Relaxed structures from a DFT study of SiCH3 adsorbed on Si-terminated tetragonal MoSi2(112) precovered with 14.5 O per nm²

They can include metastable forms and reference structures, such as a clean host or a free molecule. Learned potentials proposed many of the starting structures, and made any amorphous part.

A slab (Mo24O18Si60), relaxed in rev-vdW-DF2 with the first 48 atoms held:
102
Lattice="12.8556 0 0 -3.222 9.6417 0 0 0 25" pbc="T T F"
Si 3.178 3.18 6
Si 9.606 3.18 6
Si -0.039 6.394 6
Si 6.389 6.394 6
Si 3.172 9.608 6
Si 9.6 9.608 6
Si 5.609 2.397 6.673
Si 12.036 2.397 6.673
Si 2.392 5.611 6.673
Si 8.82 5.611 6.673
Si -0.825 8.825 6.673
Si 5.603 8.825 6.673
Mo 1.581 1.583 7.321
Mo 8.009 1.583 7.321
Mo 4.793 4.797 7.321
Mo 11.22 4.797 7.321
Mo 1.576 8.011 7.321
Mo 8.004 8.011 7.321
Si 3.982 0.769 7.968
Si 10.41 0.769 7.968
Si 0.765 3.983 7.968
Si 7.193 3.983 7.968
Si 3.977 7.197 7.968
Si 10.404 7.197 7.968
Si 3.196 3.199 8.641
Si 9.624 3.199 8.641
Si -0.02 6.413 8.641
Si 6.407 6.413 8.641
Si 3.191 9.627 8.641
Si 9.619 9.627 8.641
Mo 5.597 2.385 9.289
Mo 12.024 2.385 9.289
Mo 2.38 5.599 9.289
Mo 8.808 5.599 9.289
Mo -0.836 8.813 9.289
Mo 5.591 8.813 9.289
Si 1.57 1.571 9.937
Si 7.997 1.571 9.937
Si 4.781 4.785 9.937
Si 11.209 4.785 9.937
Si 1.564 7.999 9.937
Si 7.992 7.999 9.937
Si 4 0.787 10.609
Si 10.428 0.787 10.609
Si 0.784 4.001 10.609
Si 7.212 4.001 10.609
Si 3.995 7.215 10.609
Si 10.423 7.215 10.609
Mo 3.202 3.207 11.179
Mo -0.033 6.433 11.182
Mo 6.372 6.421 11.202
Mo 3.207 9.617 11.235
Mo 9.636 9.612 11.176
Mo 9.627 3.181 11.347
Si -0.756 2.313 11.957
Si 5.573 2.408 12.008
Si 2.378 5.575 11.957
Si 8.723 5.633 11.995
Si 5.617 8.733 12.089
Si -0.826 8.82 12.183
Si 8.17 1.426 12.494
Si 1.719 1.682 12.503
Si -1.559 4.898 12.515
Si 4.819 4.91 12.54
Si 8.096 8.048 12.459
Si 1.594 8.128 12.56
Mo 0.776 3.988 13.068
Mo 10.367 7.21 13.124
Mo 10.609 0.67 13.186
Mo 4.056 0.825 13.21
Mo 7.121 4.031 13.204
Mo 3.843 7.23 13.262
Si 9.59 3.077 13.927
O 8.068 2.17 14.061
O 12.448 0.714 14.601
O 0.396 5.5 14.617
Si 2.1 5.778 14.56
Si -2.503 9.119 14.587
Si -0.279 2.423 14.73
O 8.864 4.338 14.726
Si 5.386 8.65 14.676
O 10.859 2.563 14.894
O 3.764 2.655 14.913
Si -0.983 6.471 14.994
O 5.397 7.019 15.023
O 6.648 9.543 15.009
Si 2.197 3.341 15.088
Si 5.413 3.264 15.099
Si 6.45 5.675 15.098
Si 9.327 5.952 15.051
O 3.846 9.089 15.082
Si 5.714 0.485 15.194
Si 0.193 9.095 15.392
O 1.857 0.051 15.638
O 7.845 6.33 15.749
O 6.117 1.962 15.827
O 2.609 4.797 15.815
O -0.037 7.53 15.831
O 0.892 2.65 15.936
O 10.712 5.778 16.008
O 5.595 4.609 16.07
O 1.469 9.508 16.361

A slab (Mo24O18Si60), relaxed in rev-vdW-DF2 with the first 48 atoms held:
102
Lattice="12.8556 0 0 -3.222 9.6417 0 0 0 25" pbc="T T F"
Si 3.178 3.18 6
Si 9.606 3.18 6
Si -0.039 6.394 6
Si 6.389 6.394 6
Si 3.172 9.608 6
Si 9.6 9.608 6
Si 5.609 2.397 6.673
Si 12.036 2.397 6.673
Si 2.392 5.611 6.673
Si 8.82 5.611 6.673
Si -0.825 8.825 6.673
Si 5.603 8.825 6.673
Mo 1.581 1.583 7.321
Mo 8.009 1.583 7.321
Mo 4.793 4.797 7.321
Mo 11.22 4.797 7.321
Mo 1.576 8.011 7.321
Mo 8.004 8.011 7.321
Si 3.982 0.769 7.968
Si 10.41 0.769 7.968
Si 0.765 3.983 7.968
Si 7.193 3.983 7.968
Si 3.977 7.197 7.968
Si 10.404 7.197 7.968
Si 3.196 3.199 8.641
Si 9.624 3.199 8.641
Si -0.02 6.413 8.641
Si 6.407 6.413 8.641
Si 3.191 9.627 8.641
Si 9.619 9.627 8.641
Mo 5.597 2.385 9.289
Mo 12.024 2.385 9.289
Mo 2.38 5.599 9.289
Mo 8.808 5.599 9.289
Mo -0.836 8.813 9.289
Mo 5.591 8.813 9.289
Si 1.57 1.571 9.937
Si 7.997 1.571 9.937
Si 4.781 4.785 9.937
Si 11.209 4.785 9.937
Si 1.564 7.999 9.937
Si 7.992 7.999 9.937
Si 4 0.787 10.609
Si 10.428 0.787 10.609
Si 0.784 4.001 10.609
Si 7.212 4.001 10.609
Si 3.995 7.215 10.609
Si 10.423 7.215 10.609
Mo 3.194 3.21 11.177
Mo -0.031 6.421 11.184
Mo 6.375 6.431 11.214
Mo 3.222 9.618 11.246
Mo 9.618 9.607 11.17
Mo 9.63 3.178 11.344
Si -0.741 2.303 11.949
Si 8.761 5.646 11.948
Si 2.382 5.577 11.957
Si 5.51 2.446 12.097
Si 5.618 8.763 12.083
Si -0.829 8.794 12.173
Si 1.727 1.654 12.492
Si 7.844 1.725 12.5
Si -1.533 4.869 12.525
Si 4.79 4.929 12.533
Si 8.107 8.043 12.49
Si 1.606 8.111 12.563
Mo 0.806 3.962 13.068
Mo 7.095 4.131 13.116
Mo 10.382 7.159 13.133
Mo 4.05 0.781 13.212
Mo 10.618 0.675 13.323
Mo 3.864 7.222 13.271
Si 9.706 3.029 13.883
O 8.743 1.539 13.993
O 12.519 0.658 14.538
Si 2.128 5.743 14.548
O 0.426 5.455 14.636
Si -2.456 9.035 14.606
Si -0.175 2.378 14.713
O 8.834 4.144 14.728
Si 5.478 8.563 14.705
O 10.966 2.485 14.882
O 3.818 2.58 14.918
Si 5.476 3.171 15.019
Si 9.325 5.801 15.029
Si -0.966 6.408 15.002
Si 5.774 0.39 15.124
Si 2.266 3.302 15.073
Si 6.445 5.604 15.119
O 5.383 6.932 15.064
O 3.909 8.998 15.054
O 6.848 9.259 15.096
Si 0.226 9.033 15.396
O 6.274 1.874 15.671
O -1.331 9.636 15.653
O 2.671 4.76 15.791
O 7.871 6.189 15.77
O 0.982 2.578 15.927
O -0.034 7.474 15.858
O 10.726 5.646 15.97
O 5.644 4.471 16.053
O 1.532 9.46 16.325

A slab (CH3Mo24O18Si61), relaxed in rev-vdW-DF2 with the first 48 atoms held:
107
Lattice="12.8556 0 0 -3.222 9.6417 0 0 0 25" pbc="T T F"
Si 3.178 3.18 6
Si 9.606 3.18 6
Si -0.039 6.394 6
Si 6.389 6.394 6
Si 3.172 9.608 6
Si 9.6 9.608 6
Si 5.609 2.397 6.673
Si 12.036 2.397 6.673
Si 2.392 5.611 6.673
Si 8.82 5.611 6.673
Si -0.825 8.825 6.673
Si 5.603 8.825 6.673
Mo 1.581 1.583 7.321
Mo 8.009 1.583 7.321
Mo 4.793 4.797 7.321
Mo 11.22 4.797 7.321
Mo 1.576 8.011 7.321
Mo 8.004 8.011 7.321
Si 3.982 0.769 7.968
Si 10.41 0.769 7.968
Si 0.765 3.983 7.968
Si 7.193 3.983 7.968
Si 3.977 7.197 7.968
Si 10.404 7.197 7.968
Si 3.196 3.199 8.641
Si 9.624 3.199 8.641
Si -0.02 6.413 8.641
Si 6.407 6.413 8.641
Si 3.191 9.627 8.641
Si 9.619 9.627 8.641
Mo 5.597 2.385 9.289
Mo 12.024 2.385 9.289
Mo 2.38 5.599 9.289
Mo 8.808 5.599 9.289
Mo -0.836 8.813 9.289
Mo 5.591 8.813 9.289
Si 1.57 1.571 9.937
Si 7.997 1.571 9.937
Si 4.781 4.785 9.937
Si 11.209 4.785 9.937
Si 1.564 7.999 9.937
Si 7.992 7.999 9.937
Si 4 0.787 10.609
Si 10.428 0.787 10.609
Si 0.784 4.001 10.609
Si 7.212 4.001 10.609
Si 3.995 7.215 10.609
Si 10.423 7.215 10.609
Mo 6.358 0 11.234
Mo 3.206 3.183 11.18
Mo -0.02 6.41 11.181
Mo 6.425 6.407 11.214
Mo 9.629 9.599 11.238
Mo 9.595 3.195 11.263
Si 8.822 5.578 11.92
Si -0.779 8.796 11.907
Si 5.491 8.871 11.888
Si 12.064 2.301 11.989
Si 2.451 5.51 11.99
Si 5.585 2.403 12.133
Si 1.654 1.749 12.498
Si 8.174 7.921 12.498
Si 1.68 7.951 12.506
Si 8.026 1.653 12.64
Si -1.542 4.89 12.57
Si 4.91 4.918 12.611
Mo 10.378 0.725 13.137
Mo 0.806 4.015 13.148
Mo -2.342 7.209 13.146
Mo 3.989 7.228 13.116
Mo 3.956 0.88 13.287
Mo 7.224 4.055 13.287
Si 10.434 2.972 14.037
O 1.012 8.408 14.01
O 7.444 8.42 13.969
Si -1.955 9.387 14.226
Si 5.915 7.833 14.534
Si 2.34 5.845 14.551
O 9.146 6.543 14.581
O 9.181 3.891 14.695
O 0.601 5.639 14.671
O 0.063 0.708 14.842
O 3.89 2.751 14.764
Si 8.329 0.436 14.938
Si 0.126 2.379 15.007
Si 5.938 0.654 15.069
Si 5.488 3.347 15.13
Si 2.383 3.443 15.116
Si -0.872 6.406 15.122
O 2.652 0.231 15.17
O 11.411 2.743 15.402
Si 9.437 5.32 15.585
Si 0.574 8.731 15.585
O 2.809 4.883 15.829
Si 6.769 5.392 15.757
O 6.378 6.985 15.863
O 6.066 2.049 15.955
O 1.346 2.626 16.132
O 10.99 5.453 16.098
O -0.148 7.459 16.246
O 1.945 9.286 16.233
O 5.497 4.513 16.321
O 8.182 5.221 16.635
C 8.795 0.946 16.709
H 8.627 2.026 16.835
H 9.852 0.715 16.9
H 8.164 0.413 17.436

A slab (CH3Mo24O18Si61), relaxed in rev-vdW-DF2 with the first 48 atoms held:
107
Lattice="12.8556 0 0 -3.222 9.6417 0 0 0 25" pbc="T T F"
Si 3.178 3.18 6
Si 9.606 3.18 6
Si -0.039 6.394 6
Si 6.389 6.394 6
Si 3.172 9.608 6
Si 9.6 9.608 6
Si 5.609 2.397 6.673
Si 12.036 2.397 6.673
Si 2.392 5.611 6.673
Si 8.82 5.611 6.673
Si -0.825 8.825 6.673
Si 5.603 8.825 6.673
Mo 1.581 1.583 7.321
Mo 8.009 1.583 7.321
Mo 4.793 4.797 7.321
Mo 11.22 4.797 7.321
Mo 1.576 8.011 7.321
Mo 8.004 8.011 7.321
Si 3.982 0.769 7.968
Si 10.41 0.769 7.968
Si 0.765 3.983 7.968
Si 7.193 3.983 7.968
Si 3.977 7.197 7.968
Si 10.404 7.197 7.968
Si 3.196 3.199 8.641
Si 9.624 3.199 8.641
Si -0.02 6.413 8.641
Si 6.407 6.413 8.641
Si 3.191 9.627 8.641
Si 9.619 9.627 8.641
Mo 5.597 2.385 9.289
Mo 12.024 2.385 9.289
Mo 2.38 5.599 9.289
Mo 8.808 5.599 9.289
Mo -0.836 8.813 9.289
Mo 5.591 8.813 9.289
Si 1.57 1.571 9.937
Si 7.997 1.571 9.937
Si 4.781 4.785 9.937
Si 11.209 4.785 9.937
Si 1.564 7.999 9.937
Si 7.992 7.999 9.937
Si 4 0.787 10.609
Si 10.428 0.787 10.609
Si 0.784 4.001 10.609
Si 7.212 4.001 10.609
Si 3.995 7.215 10.609
Si 10.423 7.215 10.609
Mo 3.19 3.243 11.18
Mo -0.003 6.392 11.21
Mo 3.143 9.636 11.187
Mo 9.617 3.167 11.301
Mo 6.424 6.392 11.32
Mo -3.125 9.634 11.461
Si 5.468 8.949 11.776
Si -0.741 8.666 11.928
Si 5.557 2.365 11.968
Si 11.984 2.372 12.038
Si 2.38 5.625 11.985
Si 8.745 5.494 12.119
Si 1.606 1.855 12.448
Si -1.551 4.822 12.507
Si 4.679 4.957 12.48
Si 8.188 7.946 12.516
Si 8.018 1.622 12.595
Si 1.596 8.141 12.64
Mo 3.854 0.805 13.086
Mo 4.011 7.38 13.109
Mo 10.379 0.667 13.165
Mo 0.813 4.045 13.19
Mo 10.426 7.057 13.154
Mo 7.168 3.959 13.319
Si 6.266 7.909 13.791
Si 10.055 2.866 14.13
O 4.973 4.379 14.059
Si -2.523 9.622 14.152
O 2.136 7.455 14.314
Si 1.866 5.836 14.545
Si 8.066 0.061 14.644
Si 5.795 0.837 14.71
O 8.94 3.969 14.73
O 2.294 0.491 14.756
O 12.431 0.975 14.881
O 0.253 5.539 14.852
O -2.705 8.209 14.922
Si -0.135 2.623 15.036
Si 9.516 5.614 15.133
Si -1.031 6.605 15.149
O 6.176 2.425 15.222
O 6.021 6.99 15.159
Si 0.449 9.18 15.196
O 11.187 3.15 15.329
Si 6.806 5.557 15.421
Si 2.174 3.595 15.463
Si 5.062 3.594 15.526
O 3.634 2.888 15.839
O 2.606 5.204 15.873
O -0.146 7.828 15.869
O 4.93 0.175 16.059
O 8.229 5.983 16.104
O 10.81 5.796 16.175
O 0.936 2.881 16.309
C 8.455 0.195 16.502
O 5.794 4.705 16.463
H 6.24 9.455 16.721
H 8.397 1.249 16.815
H 4.496 9.256 17.079

A slab (CH3Mo24O18Si61), relaxed in rev-vdW-DF2 with the first 48 atoms held:
107
Lattice="12.8556 0 0 -3.222 9.6417 0 0 0 25" pbc="T T F"
Si 3.178 3.18 6
Si 9.606 3.18 6
Si -0.039 6.394 6
Si 6.389 6.394 6
Si 3.172 9.608 6
Si 9.6 9.608 6
Si 5.609 2.397 6.673
Si 12.036 2.397 6.673
Si 2.392 5.611 6.673
Si 8.82 5.611 6.673
Si -0.825 8.825 6.673
Si 5.603 8.825 6.673
Mo 1.581 1.583 7.321
Mo 8.009 1.583 7.321
Mo 4.793 4.797 7.321
Mo 11.22 4.797 7.321
Mo 1.576 8.011 7.321
Mo 8.004 8.011 7.321
Si 3.982 0.769 7.968
Si 10.41 0.769 7.968
Si 0.765 3.983 7.968
Si 7.193 3.983 7.968
Si 3.977 7.197 7.968
Si 10.404 7.197 7.968
Si 3.196 3.199 8.641
Si 9.624 3.199 8.641
Si -0.02 6.413 8.641
Si 6.407 6.413 8.641
Si 3.191 9.627 8.641
Si 9.619 9.627 8.641
Mo 5.597 2.385 9.289
Mo 12.024 2.385 9.289
Mo 2.38 5.599 9.289
Mo 8.808 5.599 9.289
Mo -0.836 8.813 9.289
Mo 5.591 8.813 9.289
Si 1.57 1.571 9.937
Si 7.997 1.571 9.937
Si 4.781 4.785 9.937
Si 11.209 4.785 9.937
Si 1.564 7.999 9.937
Si 7.992 7.999 9.937
Si 4 0.787 10.609
Si 10.428 0.787 10.609
Si 0.784 4.001 10.609
Si 7.212 4.001 10.609
Si 3.995 7.215 10.609
Si 10.423 7.215 10.609
Mo 3.193 3.198 11.182
Mo -0.007 6.412 11.165
Mo 6.372 6.429 11.233
Mo 9.62 9.621 11.184
Mo 9.607 3.162 11.334
Mo 3.187 9.603 11.275
Si -0.756 2.292 11.941
Si 8.755 5.642 11.946
Si -0.788 8.794 11.904
Si 5.575 2.373 12.001
Si 2.387 5.535 11.956
Si 5.585 8.806 12.078
Si 8.057 8.079 12.414
Si 1.665 1.719 12.5
Si 4.827 4.862 12.514
Si -1.538 5.05 12.531
Si 1.597 7.988 12.588
Si 8.073 1.576 12.741
Mo 3.995 0.82 13.135
Mo 0.754 4.013 13.125
Mo -2.41 7.318 13.114
Mo 7.177 4.04 13.249
Mo 3.933 7.149 13.237
Mo 10.523 0.719 13.271
Si 10.268 3.399 13.783
O 0.912 8.38 14.163
Si -2.015 9.474 14.221
Si 2.172 5.726 14.524
O 9.07 4.262 14.608
O 9.006 7.039 14.624
Si 5.512 8.523 14.597
O -0.171 0.708 14.686
O 0.452 5.595 14.712
Si -0.097 2.386 14.839
Si 5.907 0.328 14.858
O 3.791 2.596 14.863
Si 5.309 3.363 14.874
O 3.85 8.684 14.917
O 11.077 2.622 15.045
Si 7.329 2.104 15.063
Si 2.24 3.34 15.111
O 5.669 6.961 15.113
O 6.605 9.583 15.077
Si -0.973 6.485 15.151
Si 6.506 5.518 15.309
O 2.346 0.179 15.433
Si 9.2 5.713 15.503
Si 0.389 8.808 15.694
O 2.686 4.786 15.813
O 1.062 2.603 16.052
O 5.387 4.514 16.068
O 10.741 5.644 16.092
O 1.735 9.556 16.235
O -0.193 7.44 16.327
O 7.801 5.639 16.376
H 9.326 2.217 16.577
C 8.239 2.279 16.705
H 7.968 3.231 17.182
H 7.911 1.45 17.35

A slab (CH3Mo24O18Si61), relaxed in rev-vdW-DF2 with the first 48 atoms held:
107
Lattice="12.8556 0 0 -3.222 9.6417 0 0 0 25" pbc="T T F"
Si 3.178 3.18 6
Si 9.606 3.18 6
Si -0.039 6.394 6
Si 6.389 6.394 6
Si 3.172 9.608 6
Si 9.6 9.608 6
Si 5.609 2.397 6.673
Si 12.036 2.397 6.673
Si 2.392 5.611 6.673
Si 8.82 5.611 6.673
Si -0.825 8.825 6.673
Si 5.603 8.825 6.673
Mo 1.581 1.583 7.321
Mo 8.009 1.583 7.321
Mo 4.793 4.797 7.321
Mo 11.22 4.797 7.321
Mo 1.576 8.011 7.321
Mo 8.004 8.011 7.321
Si 3.982 0.769 7.968
Si 10.41 0.769 7.968
Si 0.765 3.983 7.968
Si 7.193 3.983 7.968
Si 3.977 7.197 7.968
Si 10.404 7.197 7.968
Si 3.196 3.199 8.641
Si 9.624 3.199 8.641
Si -0.02 6.413 8.641
Si 6.407 6.413 8.641
Si 3.191 9.627 8.641
Si 9.619 9.627 8.641
Mo 5.597 2.385 9.289
Mo 12.024 2.385 9.289
Mo 2.38 5.599 9.289
Mo 8.808 5.599 9.289
Mo -0.836 8.813 9.289
Mo 5.591 8.813 9.289
Si 1.57 1.571 9.937
Si 7.997 1.571 9.937
Si 4.781 4.785 9.937
Si 11.209 4.785 9.937
Si 1.564 7.999 9.937
Si 7.992 7.999 9.937
Si 4 0.787 10.609
Si 10.428 0.787 10.609
Si 0.784 4.001 10.609
Si 7.212 4.001 10.609
Si 3.995 7.215 10.609
Si 10.423 7.215 10.609
Mo 3.178 3.193 11.191
Mo -0.028 6.41 11.185
Mo 6.395 6.411 11.182
Mo 9.624 9.608 11.216
Mo 9.601 3.184 11.331
Mo 3.179 9.614 11.254
Si -0.764 8.75 11.864
Si 5.548 2.393 12.01
Si 12.055 2.352 11.962
Si 2.357 5.572 12.008
Si 8.742 5.644 11.985
Si 5.612 8.703 11.995
Si 8.116 1.411 12.471
Si 1.616 1.774 12.516
Si -1.586 4.898 12.536
Si 4.835 4.912 12.488
Si 1.686 7.938 12.526
Si 8.098 8.028 12.499
Mo 10.55 0.63 13.211
Mo 0.76 4.082 13.181
Mo 7.103 4.051 13.194
Mo 3.979 7.179 13.22
Mo 10.412 7.242 13.187
Mo 4.038 0.861 13.294
Si 9.494 3.036 13.834
Si -1.723 9.556 13.914
O 7.944 2.194 14.014
O 1.027 8.365 14.058
Si 5.638 8.937 14.53
O 3.886 2.681 14.718
O 8.855 4.284 14.72
O 10.713 2.377 14.771
O 5.579 7.259 14.839
Si 8.996 8.938 14.755
Si 2.283 3.166 14.887
O 0.291 5.512 14.903
O 2.924 6.721 14.926
Si 1.965 5.457 14.989
Si 6.416 5.782 14.971
Si 9.306 5.884 15.019
Si 5.5 3.379 15.073
O 4.16 9.402 15.129
O 2.67 0.29 15.163
Si 5.955 0.639 15.225
O 0.647 2.655 15.165
Si -1.082 6.516 15.207
Si 0.552 8.751 15.607
Si 12.081 1.839 15.669
O 7.828 6.292 15.7
O 6.099 2.119 15.968
O 5.463 4.798 15.957
O 2.428 4.318 16.104
O 10.594 5.731 16.105
O -0.254 7.532 16.286
O 1.832 9.377 16.354
C 9.099 8.64 16.652
H 9.325 7.618 16.968
H -2.961 9.296 17.041
H 8.154 8.949 17.125

A slab (Mo24O18Si60), relaxed in rev-vdW-DF2 with the first 48 atoms held:
102
Lattice="12.8556 0 0 -3.222 9.6417 0 0 0 25" pbc="T T F"
Si 3.178 3.18 6
Si 9.606 3.18 6
Si -0.039 6.394 6
Si 6.389 6.394 6
Si 3.172 9.608 6
Si 9.6 9.608 6
Si 5.609 2.397 6.673
Si 12.036 2.397 6.673
Si 2.392 5.611 6.673
Si 8.82 5.611 6.673
Si -0.825 8.825 6.673
Si 5.603 8.825 6.673
Mo 1.581 1.583 7.321
Mo 8.009 1.583 7.321
Mo 4.793 4.797 7.321
Mo 11.22 4.797 7.321
Mo 1.576 8.011 7.321
Mo 8.004 8.011 7.321
Si 3.982 0.769 7.968
Si 10.41 0.769 7.968
Si 0.765 3.983 7.968
Si 7.193 3.983 7.968
Si 3.977 7.197 7.968
Si 10.404 7.197 7.968
Si 3.196 3.199 8.641
Si 9.624 3.199 8.641
Si -0.02 6.413 8.641
Si 6.407 6.413 8.641
Si 3.191 9.627 8.641
Si 9.619 9.627 8.641
Mo 5.597 2.385 9.289
Mo 12.024 2.385 9.289
Mo 2.38 5.599 9.289
Mo 8.808 5.599 9.289
Mo -0.836 8.813 9.289
Mo 5.591 8.813 9.289
Si 1.57 1.571 9.937
Si 7.997 1.571 9.937
Si 4.781 4.785 9.937
Si 11.209 4.785 9.937
Si 1.564 7.999 9.937
Si 7.992 7.999 9.937
Si 4 0.787 10.609
Si 10.428 0.787 10.609
Si 0.784 4.001 10.609
Si 7.212 4.001 10.609
Si 3.995 7.215 10.609
Si 10.423 7.215 10.609
Mo 3.177 3.201 11.187
Mo -0.02 6.404 11.187
Mo 6.398 6.41 11.179
Mo 3.174 9.62 11.248
Mo 9.617 9.619 11.2
Mo 9.619 3.184 11.35
Si -0.788 8.783 11.905
Si 5.559 2.399 12.032
Si 12.058 2.355 11.955
Si 2.367 5.557 12.009
Si 8.746 5.672 11.981
Si 5.6 8.697 11.981
Si 8.11 1.44 12.495
Si 1.645 1.718 12.521
Si -1.584 4.905 12.549
Si 4.845 4.914 12.494
Si 1.681 7.936 12.52
Si 8.117 8.052 12.577
Mo 10.494 0.662 13.136
Mo -2.406 7.232 13.135
Mo 0.749 4.058 13.22
Mo 7.129 4.073 13.199
Mo 3.972 7.178 13.217
Mo 4.02 0.87 13.269
Si 9.538 3.098 13.899
O 1.018 8.397 14.035
O 8.007 2.226 14.053
Si -2.023 9.48 14.057
Si -0.5 1.789 14.429
Si 5.65 8.926 14.538
O 3.892 2.689 14.718
O 8.864 4.373 14.723
O 10.744 2.4 14.844
O 5.543 7.25 14.835
Si 2.291 3.16 14.923
O 0.286 5.522 14.913
O 2.903 6.738 14.923
Si 1.954 5.471 15.018
Si 6.436 5.811 15.004
Si 9.288 6.004 15.047
O 2.591 0.31 15.096
Si 5.511 3.394 15.071
O 4.149 9.408 15.088
Si 5.942 0.647 15.202
Si -1.095 6.549 15.199
O 0.644 2.682 15.312
Si 0.501 8.805 15.568
O 7.817 6.386 15.738
O 6.112 2.124 15.944
O 5.485 4.802 15.969
O 2.452 4.335 16.115
O 10.568 5.839 16.129
O -0.26 7.571 16.258
O 1.785 9.421 16.323
